Relaxed surfaces of YSnF7 (P21)

Miller indices refer to the conventional cell with roughly a = 6.0 Å, b = 5.6 Å, c = 8.1 Å, beta = 103.0°. A slab's termination, or an adsorbate's site, needn't be the most stable one. Unless it was free, the lattice is the bulk crystal's, which may come from another functional.

A (001) slab (28 F, 4 Sn and 4 Y atoms), relaxed in r2SCAN+rVV10:
36
Lattice="5.5696 0 0 0 5.9034 0 0 0 31.4745" pbc="T T F"
F 4.302 4.475 7.561
F 2.692 3.011 9.38
Sn 4.178 4.36 9.438
F 5.523 2.879 9.486
F 2.763 5.776 9.512
F 5.519 5.835 9.688
Y 1.454 1.442 10.391
F 4.097 4.248 11.422
F 3.257 1.689 11.61
F 1.305 5.731 12.011
F 0.47 2.379 12.05
Y 4.211 2.757 13.231
F 2.905 4.524 13.844
F 5.245 0.894 14.043
F 0.207 4.159 13.981
Sn 1.356 5.751 13.98
F 2.451 1.476 14.075
F 4.192 2.831 15.547
F 1.407 5.654 15.928
F 5.236 1.105 17.4
F 2.461 1.687 17.432
Sn 4.14 2.734 17.495
F 2.992 4.326 17.493
F 0.12 3.961 17.63
Y 1.426 5.728 18.243
F 3.255 0.202 19.424
F 4.09 2.754 19.463
F 0.473 0.893 19.865
F 1.312 4.237 20.053
Y 4.239 1.139 21.084
F 2.734 2.65 21.786
F 5.548 2.708 21.962
Sn 1.393 4.124 22.036
F 2.738 5.606 21.989
F 5.476 5.474 22.095
F 1.517 4.01 23.914

A (001) slab (42 F, 6 Sn and 6 Y atoms), relaxed in r2SCAN+rVV10 with the first 20 atoms held:
54
Lattice="5.5696 0 0 0 5.9034 0 0 0 39.3926" pbc="T T F"
F 4.209 2.807 15.568
F 1.424 5.677 15.906
F 5.24 1.094 17.409
F 2.464 1.719 17.462
Sn 4.163 2.737 17.523
F 3.052 4.359 17.51
F 0.155 3.952 17.58
Y 1.433 5.729 18.211
F 3.172 0.239 19.498
F 4.185 2.727 19.491
F 0.387 0.682 19.894
F 1.4 4.097 19.901
Y 4.218 1.094 21.181
F 2.939 2.871 21.813
F 0.267 2.465 21.882
Sn 1.378 4.087 21.87
F 5.248 5.104 21.93
F 2.455 5.729 21.983
F 4.209 1.146 23.486
F 1.424 4.016 23.824
F 4.319 4.493 7.564
F 2.713 3.023 9.377
Sn 4.194 4.378 9.442
F 5.546 2.902 9.485
F 2.775 5.789 9.512
F 5.528 5.859 9.687
Y 1.47 1.46 10.387
F 4.116 4.259 11.424
F 3.269 1.704 11.611
F 1.325 5.729 11.995
F 0.479 2.38 12.051
Y 4.224 2.759 13.242
F 2.919 4.528 13.845
F 5.248 0.884 14.026
F 0.225 4.158 13.984
Sn 1.367 5.755 13.96
F 2.455 1.485 14.064
F 5.24 5.338 25.329
F 2.464 0.036 25.367
Sn 4.152 1.069 25.433
F 3.01 2.666 25.408
F 0.135 2.295 25.548
Y 1.439 4.064 26.151
F 3.263 4.444 27.341
F 4.11 1.094 27.398
F 0.485 5.12 27.782
F 1.331 2.564 27.969
Y 4.255 5.364 29.006
F 2.743 0.964 29.705
F 5.56 1.034 29.881
F 2.761 3.921 29.908
Sn 1.409 2.446 29.951
F 5.498 3.8 30.015
F 1.534 2.331 31.829
